Relaxed structures: Pm-3m BaSnO3(100) on Pm-3m KZnF3(100)

1 cell of BaSnO3(100) on 1 of KZnF3(100), with [001] along [010]; the film is strained by −2.2% and −2.2% in the plane and +1.6% along its normal. The learned potential PET-MAD placed the film on the substrate, for up to three pairs of terminations. DFT then relaxed up to 6 Å on each side of the interface, with the rest of the substrate held and the rest of the film rigid, and the same atoms of each slab alone.

The interface (5 Ba, 15 F, 5 K, 15 O, 5 Sn and 5 Zn atoms), relaxed in r2SCAN+rVV10:
50
Lattice="4.0344 0 0 0 4.0344 0 0 0 53.76" pbc="T T F"
F 2.012 2.016 7.421
K 4.032 4.032 7.59
Zn 2.014 2.017 9.414
F 2.014 0 9.458
F 4.032 2.014 9.457
F 2.016 2.016 11.444
K 4.033 4.03 11.48
F 2.017 0 13.46
F 0 2.017 13.46
Zn 2.017 2.017 13.46
K 0 0 15.477
F 2.017 2.017 15.477
F 2.017 0 17.494
F 0 2.017 17.494
Zn 2.017 2.017 17.494
K 0 0 19.511
F 2.017 2.017 19.511
F 2.019 0.002 21.515
F 0.002 2.019 21.515
Zn 2.019 2.019 21.525
K 0.006 0.002 23.468
F 2.021 2.021 23.538
F 2.023 0.005 25.463
F 0.005 2.022 25.462
Zn 2.022 2.022 25.585
Ba 0.005 0.006 27.55
O 2.023 2.023 27.551
O 2.023 0.006 29.618
O 0.006 2.023 29.618
Sn 2.023 2.023 29.615
Ba 0.005 0.006 31.707
O 2.023 2.024 31.708
O 2.023 0.007 33.793
O 0.006 2.024 33.793
Sn 2.023 2.024 33.793
Ba 0.006 0.007 35.887
O 2.023 2.024 35.887
O 2.023 0.007 37.981
O 0.006 2.024 37.981
Sn 2.023 2.024 37.981
Ba 0.006 0.007 40.075
O 2.023 2.024 40.075
O 2.026 0.004 42.162
O 0.005 2.024 42.163
Sn 2.022 2.021 42.159
O 2.023 2.023 44.25
Ba 0.004 0.004 44.298
O 2.025 0.005 46.34
O 0.004 2.021 46.341
Sn 2.021 2.023 46.301

The strained slab of Pm-3m BaSnO3(100) alone (5 Ba, 15 O and 5 Sn atoms), relaxed in r2SCAN+rVV10:
25
Lattice="4.0344 0 0 0 4.0344 0 0 0 32" pbc="T T F"
O 2.024 2.026 6.599
Ba 0.007 0.008 6.697
O 2.024 0.008 8.685
O 0.007 2.025 8.685
Sn 2.024 2.026 8.66
Ba 0.007 0.009 10.78
O 2.024 2.026 10.765
O 2.025 0.009 12.853
O 0.007 2.026 12.853
Sn 2.025 2.026 12.853
Ba 0.007 0.009 14.947
O 2.025 2.026 14.947
O 2.025 0.009 17.041
O 0.007 2.026 17.041
Sn 2.025 2.026 17.041
Ba 0.007 0.009 19.135
O 2.025 2.026 19.135
O 2.027 0.007 21.222
O 0.006 2.026 21.223
Sn 2.023 2.024 21.219
O 2.025 2.025 23.31
Ba 0.006 0.006 23.358
O 2.027 0.008 25.4
O 0.006 2.023 25.401
Sn 2.023 2.025 25.361

The interface (5 Ba, 15 F, 5 K, 15 O, 5 Sn and 5 Zn atoms), relaxed in r2SCAN+rVV10:
50
Lattice="4.0344 0 0 0 4.0344 0 0 0 53.76" pbc="T T F"
F 4.028 2.02 7.339
F 2.008 4.033 7.336
Zn 2.01 2.018 7.404
K 4.029 4.034 9.323
F 2.013 2.017 9.391
F 2.013 0.002 11.403
Zn 2.013 2.019 11.406
F 4.03 2.017 11.401
K 0 0 13.416
F 2.017 2.017 13.416
F 2.017 0 15.433
F 0 2.017 15.433
Zn 2.017 2.017 15.433
K 0 0 17.451
F 2.017 2.017 17.451
F 2.017 0 19.468
F 0 2.017 19.468
Zn 2.017 2.017 19.468
F 2.019 2.018 21.48
K 0.002 4.033 21.482
F 2.02 0.001 23.495
F 0.004 2.018 23.495
Zn 2.021 2.018 23.488
K 0.006 0.004 25.535
F 2.023 2.02 25.521
O 2.025 0.005 27.598
O 0.007 2.022 27.598
Sn 2.025 2.022 27.655
Ba 0.007 0.005 29.683
O 2.025 2.022 29.715
O 2.026 0.005 31.795
O 0.008 2.023 31.795
Sn 2.025 2.023 31.801
Ba 0.008 0.006 33.884
O 2.025 2.023 33.884
O 2.025 0.006 35.978
O 0.008 2.023 35.978
Sn 2.025 2.023 35.978
Ba 0.008 0.006 38.072
O 2.025 2.023 38.072
O 2.025 0.006 40.166
O 0.008 2.023 40.166
Sn 2.025 2.023 40.166
Ba 0.006 0.004 42.233
O 2.025 2.023 42.255
O 2.025 0.004 44.337
O 0.008 2.021 44.337
Sn 2.025 2.021 44.355
Ba 0.008 0.004 46.33
O 2.022 2.021 46.42

The strained slab of Pm-3m BaSnO3(100) alone (5 Ba, 15 O and 5 Sn atoms), relaxed in r2SCAN+rVV10:
25
Lattice="4.0344 0 0 0 4.0344 0 0 0 32" pbc="T T F"
O 2.026 0.007 6.609
O 0.009 2.025 6.609
Sn 2.026 2.025 6.649
Ba 0.008 0.007 8.648
O 2.026 2.025 8.69
O 2.026 0.008 10.773
O 0.009 2.025 10.773
Sn 2.026 2.025 10.782
Ba 0.009 0.008 12.865
O 2.026 2.025 12.865
O 2.026 0.008 14.959
O 0.009 2.025 14.959
Sn 2.026 2.025 14.959
Ba 0.009 0.008 17.053
O 2.026 2.025 17.053
O 2.026 0.008 19.146
O 0.009 2.025 19.146
Sn 2.026 2.025 19.146
Ba 0.006 0.006 21.213
O 2.025 2.026 21.236
O 2.026 0.006 23.317
O 0.008 2.024 23.317
Sn 2.026 2.024 23.336
Ba 0.009 0.006 25.31
O 2.023 2.023 25.4

The interface (5 Ba, 15 F, 5 K, 15 O, 5 Sn and 5 Zn atoms), relaxed in r2SCAN+rVV10:
50
Lattice="4.0344 0 0 0 4.0344 0 0 0 53.76" pbc="T T F"
F 2.012 2.016 7.25
K 4.032 4.032 7.419
Zn 2.014 2.017 9.243
F 2.014 0 9.287
F 4.032 2.014 9.286
F 2.016 2.016 11.273
K 4.033 4.03 11.309
F 2.017 0 13.288
F 0 2.017 13.288
Zn 2.017 2.017 13.288
K 0 0 15.306
F 2.017 2.017 15.306
F 2.017 0 17.323
F 0 2.017 17.323
Zn 2.017 2.017 17.323
K 0 0 19.34
F 2.017 2.017 19.34
F 2.016 0.003 21.34
Zn 2.016 2.021 21.354
F 4.033 2.021 21.359
K 4.028 0.007 23.349
F 2.017 2.025 23.365
F 2.012 0.01 25.14
Zn 2.013 2.023 25.382
F 4.029 2.038 25.574
O 2.013 2.043 27.44
Sn 4.03 2.05 27.731
O 4.03 0.032 27.899
Ba 2.012 0.033 29.766
O 4.029 2.05 29.794
O 4.029 0.034 31.898
O 2.012 2.051 31.855
Sn 4.029 2.051 31.883
Ba 2.011 0.035 33.966
O 4.029 2.052 33.966
O 4.029 0.035 36.06
O 2.011 2.052 36.06
Sn 4.029 2.052 36.06
Ba 2.011 0.035 38.154
O 4.029 2.052 38.154
O 4.029 0.035 40.248
O 2.011 2.052 40.248
Sn 4.029 2.052 40.248
Ba 2.009 0.033 42.315
O 4.028 2.052 42.337
O 4.029 0.033 44.419
O 2.011 2.05 44.419
Sn 4.028 2.05 44.437
Ba 2.012 0.033 46.412
O 4.026 2.05 46.502
